Relaxed structures: Fm-3m Pd(100) on Cm AlGa3N4(010) [wurtzite (11-20)]

15 cells of Pd(100) on 2 of AlGa3N4(010), with [053] along [001]; the film is strained by +2.9% and −4.0% in the plane and +1.0% along its normal. The learned potential PET-MAD placed the film on the substrate, for up to three pairs of terminations. DFT then relaxed up to 6 Å on each side of the interface, with the rest of the substrate held and the rest of the film rigid, and the same atoms of each slab alone.

The interface (Al24Ga72N96Pd90), relaxed in r2SCAN+rVV10:
282
Lattice="-10.9508 0 0 -5.4764 -10.2742 0 0 0 43.2" pbc="T T F"
N -15.55 -9.629 6.985
N -10.075 -9.629 6.985
N -10.048 -4.421 7.027
N -4.573 -4.421 7.027
N -8.239 -1.91 7.041
N -2.764 -1.91 7.041
N -13.671 -7.058 7.093
N -8.196 -7.058 7.093
Ga -9.869 -7.825 7.25
Ga -4.394 -7.825 7.25
Ga -8.414 -5.245 7.234
Ga -2.938 -5.245 7.234
Ga -8.394 -0.103 7.237
Ga -2.919 -0.103 7.237
Al -9.859 -2.663 7.268
Al -4.383 -2.663 7.268
Ga -10.977 -10.272 8.553
Ga -5.502 -10.272 8.553
N -12.781 -9.584 8.594
N -7.306 -9.584 8.594
Al -12.762 -7.685 8.586
Al -7.287 -7.685 8.586
N -10.992 -7.071 8.604
N -5.516 -7.071 8.604
Ga -10.965 -5.12 8.554
Ga -5.49 -5.12 8.554
N -12.778 -4.493 8.595
N -7.302 -4.493 8.595
Ga -7.282 -2.554 8.565
Ga -1.807 -2.554 8.565
N -10.915 -1.951 8.618
N -5.44 -1.951 8.618
Ga -13.69 -10.26 10.211
Ga -8.214 -10.26 10.211
N -15.528 -9.641 10.174
N -10.052 -9.641 10.174
Ga -10.033 -7.693 10.211
Ga -4.557 -7.693 10.211
N -13.644 -7.101 10.192
N -8.168 -7.101 10.192
Ga -8.221 -5.138 10.205
Ga -2.745 -5.138 10.205
N -10.043 -4.46 10.179
N -4.568 -4.46 10.179
Al -10.03 -2.558 10.211
Al -4.554 -2.558 10.211
N -8.238 -1.939 10.187
N -2.763 -1.939 10.187
N -12.769 -9.585 11.768
N -7.293 -9.585 11.768
Al -12.774 -7.687 11.768
Al -7.298 -7.687 11.768
N -10.986 -7.069 11.768
N -5.511 -7.069 11.768
Ga -10.942 -5.117 11.768
Ga -5.466 -5.117 11.768
N -12.775 -4.5 11.768
N -7.3 -4.5 11.768
Ga -7.299 -2.556 11.768
Ga -1.824 -2.556 11.768
N -10.91 -1.962 11.768
N -5.435 -1.962 11.768
Ga -5.476 -0.001 11.768
Ga 0 -0.001 11.768
Ga -13.68 -10.254 13.348
Ga -8.204 -10.254 13.348
N -15.513 -9.637 13.348
N -10.038 -9.637 13.348
Ga -10.037 -7.693 13.348
Ga -4.562 -7.693 13.348
N -13.648 -7.099 13.348
N -8.173 -7.099 13.348
Ga -8.214 -5.138 13.348
Ga -2.738 -5.138 13.348
N -10.03 -4.448 13.348
N -4.555 -4.448 13.348
Al -10.036 -2.55 13.348
Al -4.56 -2.55 13.348
N -8.248 -1.932 13.348
N -2.773 -1.932 13.348
N -12.769 -9.585 14.929
N -7.293 -9.585 14.929
Al -12.774 -7.687 14.929
Al -7.298 -7.687 14.929
N -10.986 -7.069 14.929
N -5.511 -7.069 14.929
Ga -10.942 -5.117 14.929
Ga -5.466 -5.117 14.929
N -12.775 -4.5 14.929
N -7.3 -4.5 14.929
Ga -7.299 -2.556 14.929
Ga -1.824 -2.556 14.929
N -10.91 -1.962 14.929
N -5.435 -1.962 14.929
Ga -5.476 -0.001 14.929
Ga 0 -0.001 14.929
Ga -13.68 -10.254 16.51
Ga -8.204 -10.254 16.51
N -15.513 -9.637 16.51
N -10.038 -9.637 16.51
Ga -10.037 -7.693 16.51
Ga -4.562 -7.693 16.51
N -13.648 -7.099 16.51
N -8.173 -7.099 16.51
Ga -8.214 -5.138 16.51
Ga -2.738 -5.138 16.51
N -10.03 -4.448 16.51
N -4.555 -4.448 16.51
Al -10.036 -2.55 16.51
Al -4.56 -2.55 16.51
N -8.248 -1.932 16.51
N -2.773 -1.932 16.51
N -12.769 -9.585 18.091
N -7.293 -9.585 18.091
Al -12.774 -7.687 18.091
Al -7.298 -7.687 18.091
N -10.986 -7.069 18.091
N -5.511 -7.069 18.091
Ga -10.942 -5.117 18.091
Ga -5.466 -5.117 18.091
N -12.775 -4.5 18.091
N -7.3 -4.5 18.091
Ga -7.299 -2.556 18.091
Ga -1.824 -2.556 18.091
N -10.91 -1.962 18.091
N -5.435 -1.962 18.091
Ga -5.476 -0.001 18.091
Ga 0 -0.001 18.091
Ga -13.678 -10.256 19.671
Ga -8.206 -10.253 19.666
N -15.508 -9.635 19.666
N -10.037 -9.634 19.669
Ga -10.034 -7.691 19.671
Ga -4.554 -7.695 19.665
N -13.646 -7.097 19.666
N -8.171 -7.098 19.667
Ga -13.688 -5.14 19.666
Ga -8.215 -5.139 19.671
N -10.031 -4.456 19.674
N -4.555 -4.454 19.671
Al -10.031 -2.557 19.657
Al -4.56 -2.552 19.666
N -8.246 -1.932 19.667
N -2.774 -1.929 19.661
Ga -10.953 -10.269 21.247
N -7.287 -9.598 21.248
Al -12.758 -7.695 21.235
Al -7.279 -7.699 21.231
Ga -5.479 -5.131 21.239
N -12.773 -4.493 21.241
Ga -7.295 -2.554 21.242
Ga -1.818 -2.556 21.225
N -10.914 -1.96 21.219
N -5.443 -1.956 21.237
Ga -10.947 -0.007 21.236
N -12.769 -9.592 21.251
N -10.974 -7.068 21.257
N -5.492 -7.08 21.252
Ga -10.946 -5.122 21.26
N -7.303 -4.497 21.252
N -15.495 -9.642 22.819
N -10.015 -9.594 22.809
Ga -10.004 -7.66 22.849
Ga -4.527 -7.715 22.839
N -13.641 -7.073 22.791
N -8.152 -7.082 22.793
Ga -8.217 -5.143 22.841
Ga -2.751 -5.143 22.807
N -4.564 -4.455 22.812
N -10.019 -4.438 22.822
Al -10.02 -2.563 22.785
Al -4.573 -2.568 22.815
N -8.261 -1.912 22.816
N -2.813 -1.934 22.783
Ga -2.75 0 22.825
Ga -13.677 -10.248 22.858
N -11.026 -1.966 24.223
Ga -10.957 -10.246 24.35
N -7.264 -9.574 24.319
N -12.676 -9.436 24.275
Al -7.287 -7.721 24.333
Al -12.687 -7.586 24.328
Ga -1.875 -2.605 24.313
N -5.511 -1.878 24.268
Ga -0.032 -0.051 24.329
N -5.495 -7.091 24.381
N -10.911 -6.91 24.392
Ga -5.422 -5.177 24.386
N -12.808 -4.53 24.388
N -7.275 -4.473 24.381
Ga -7.299 -2.565 24.361
Ga -10.869 -4.96 24.511
Pd -3.303 -4.779 25.948
Pd -9.445 -7.07 25.983
Pd -8.647 -4.469 26.026
Pd -4.138 -7.444 26.067
Pd -10.74 -2.744 26.151
Pd -7.539 -9.946 26.346
Pd -12.993 -9.209 26.317
Pd -5.24 -1.913 26.338
Pd -10.188 -9.498 26.527
Pd -12.119 -6.317 26.454
Pd -7.994 -1.571 26.48
Pd -6.805 -7.207 26.641
Pd -5.983 -4.526 26.649
Pd -2.623 -2.324 26.571
Pd -10.253 -0.109 26.609
Pd -10.246 -4.933 28.129
Pd -12.745 -4.261 28.315
Pd -8.472 -8.305 28.396
Pd -11.044 -7.722 28.403
Pd -13.614 -7.058 28.404
Pd -4.327 -3.502 28.429
Pd -1.031 -1.382 28.43
Pd -5.859 -8.92 28.5
Pd -5.083 -6.209 28.476
Pd -7.749 -5.582 28.478
Pd -6.944 -2.897 28.522
Pd -9.524 -2.291 28.507
Pd -3.652 -0.759 28.464
Pd -6.274 -0.234 28.454
Pd -14.235 -9.68 28.597
Pd -11.876 -5.931 30.333
Pd -7.505 -10.019 30.421
Pd -10.064 -9.349 30.395
Pd -12.605 -8.671 30.444
Pd -6.806 -7.281 30.422
Pd -9.375 -6.621 30.373
Pd -3.439 -5.22 30.396
Pd -6.021 -4.561 30.431
Pd -8.626 -3.944 30.426
Pd -11.163 -3.252 30.378
Pd -2.714 -2.502 30.369
Pd -5.279 -1.829 30.439
Pd -7.867 -1.182 30.444
Pd -10.432 -0.466 30.43
Pd -15.174 -7.939 30.451
Pd -14.255 -9.702 32.373
Pd -5.86 -9.017 32.373
Pd -8.415 -8.332 32.373
Pd -10.97 -7.647 32.373
Pd -13.525 -6.963 32.373
Pd -5.129 -6.278 32.373
Pd -7.685 -5.593 32.373
Pd -10.24 -4.908 32.373
Pd -12.795 -4.223 32.373
Pd -4.399 -3.538 32.373
Pd -6.954 -2.853 32.373
Pd -9.509 -2.168 32.373
Pd -1.114 -1.483 32.373
Pd -3.669 -0.798 32.373
Pd -6.224 -0.113 32.373
Pd -7.508 -10.04 34.325
Pd -10.063 -9.355 34.325
Pd -12.618 -8.67 34.325
Pd -15.173 -7.985 34.325
Pd -6.777 -7.3 34.325
Pd -9.332 -6.615 34.325
Pd -11.888 -5.93 34.325
Pd -3.492 -5.245 34.325
Pd -6.047 -4.561 34.325
Pd -8.602 -3.876 34.325
Pd -11.157 -3.191 34.325
Pd -2.762 -2.506 34.325
Pd -5.317 -1.821 34.325
Pd -7.872 -1.136 34.325
Pd -10.427 -0.451 34.325
Pd -14.262 -9.698 36.266
Pd -5.866 -9.014 36.266
Pd -8.421 -8.329 36.266
Pd -10.976 -7.644 36.266
Pd -13.531 -6.959 36.266
Pd -5.136 -6.274 36.266
Pd -7.691 -5.589 36.266
Pd -10.246 -4.904 36.266
Pd -12.801 -4.219 36.266
Pd -4.405 -3.534 36.266
Pd -6.96 -2.849 36.266
Pd -9.515 -2.164 36.266
Pd -1.12 -1.479 36.266
Pd -3.675 -0.794 36.266
Pd -6.23 -0.109 36.266

The strained slab of Fm-3m Pd(100) alone (Pd90), relaxed in r2SCAN+rVV10:
90
Lattice="-10.9508 0 0 -5.4764 -10.2742 0 0 0 23.04" pbc="T T F"
Pd -7.482 -10.052 6.659
Pd -10.035 -9.364 6.659
Pd -12.59 -8.68 6.657
Pd -15.146 -7.997 6.662
Pd -6.75 -7.312 6.658
Pd -9.305 -6.625 6.658
Pd -11.861 -5.941 6.656
Pd -3.466 -5.258 6.658
Pd -6.02 -4.573 6.658
Pd -8.574 -3.884 6.656
Pd -11.129 -3.2 6.659
Pd -2.735 -2.519 6.659
Pd -5.289 -1.828 6.658
Pd -7.845 -1.146 6.658
Pd -10.401 -0.464 6.658
Pd -14.237 -9.707 8.593
Pd -5.842 -9.026 8.596
Pd -8.395 -8.338 8.596
Pd -10.952 -7.652 8.594
Pd -13.507 -6.969 8.595
Pd -5.113 -6.286 8.596
Pd -7.666 -5.596 8.593
Pd -10.221 -4.913 8.594
Pd -12.775 -4.23 8.595
Pd -4.38 -3.546 8.595
Pd -6.934 -2.857 8.596
Pd -9.489 -2.174 8.597
Pd -1.094 -1.49 8.596
Pd -3.65 -0.805 8.594
Pd -6.205 -0.117 8.594
Pd -7.486 -10.055 10.545
Pd -10.04 -9.368 10.543
Pd -12.596 -8.682 10.544
Pd -15.151 -7.997 10.544
Pd -6.757 -7.315 10.546
Pd -9.31 -6.627 10.543
Pd -11.866 -5.943 10.544
Pd -3.47 -5.259 10.545
Pd -6.025 -4.573 10.544
Pd -8.58 -3.888 10.544
Pd -11.135 -3.204 10.545
Pd -2.739 -2.52 10.544
Pd -5.293 -1.833 10.544
Pd -7.848 -1.147 10.545
Pd -10.404 -0.464 10.544
Pd -14.24 -9.711 12.491
Pd -5.844 -9.026 12.491
Pd -8.399 -8.341 12.491
Pd -10.955 -7.657 12.491
Pd -13.51 -6.971 12.491
Pd -5.114 -6.287 12.491
Pd -7.669 -5.602 12.491
Pd -10.224 -4.917 12.491
Pd -12.779 -4.232 12.491
Pd -4.384 -3.547 12.491
Pd -6.939 -2.862 12.491
Pd -9.494 -2.177 12.491
Pd -1.098 -1.492 12.491
Pd -3.653 -0.807 12.491
Pd -6.209 -0.122 12.491
Pd -7.492 -10.049 14.443
Pd -10.047 -9.364 14.443
Pd -12.602 -8.679 14.443
Pd -15.158 -7.994 14.443
Pd -6.762 -7.309 14.443
Pd -9.317 -6.624 14.443
Pd -11.872 -5.939 14.443
Pd -3.477 -5.254 14.443
Pd -6.032 -4.569 14.443
Pd -8.587 -3.885 14.443
Pd -11.142 -3.2 14.443
Pd -2.746 -2.515 14.443
Pd -5.301 -1.83 14.443
Pd -7.856 -1.145 14.443
Pd -10.412 -0.46 14.443
Pd -14.246 -9.707 16.384
Pd -5.85 -9.023 16.384
Pd -8.406 -8.338 16.384
Pd -10.961 -7.653 16.384
Pd -13.516 -6.968 16.384
Pd -5.12 -6.283 16.384
Pd -7.675 -5.598 16.384
Pd -10.23 -4.913 16.384
Pd -12.785 -4.228 16.384
Pd -4.39 -3.543 16.384
Pd -6.945 -2.858 16.384
Pd -9.5 -2.173 16.384
Pd -1.104 -1.488 16.384
Pd -3.659 -0.803 16.384
Pd -6.215 -0.118 16.384
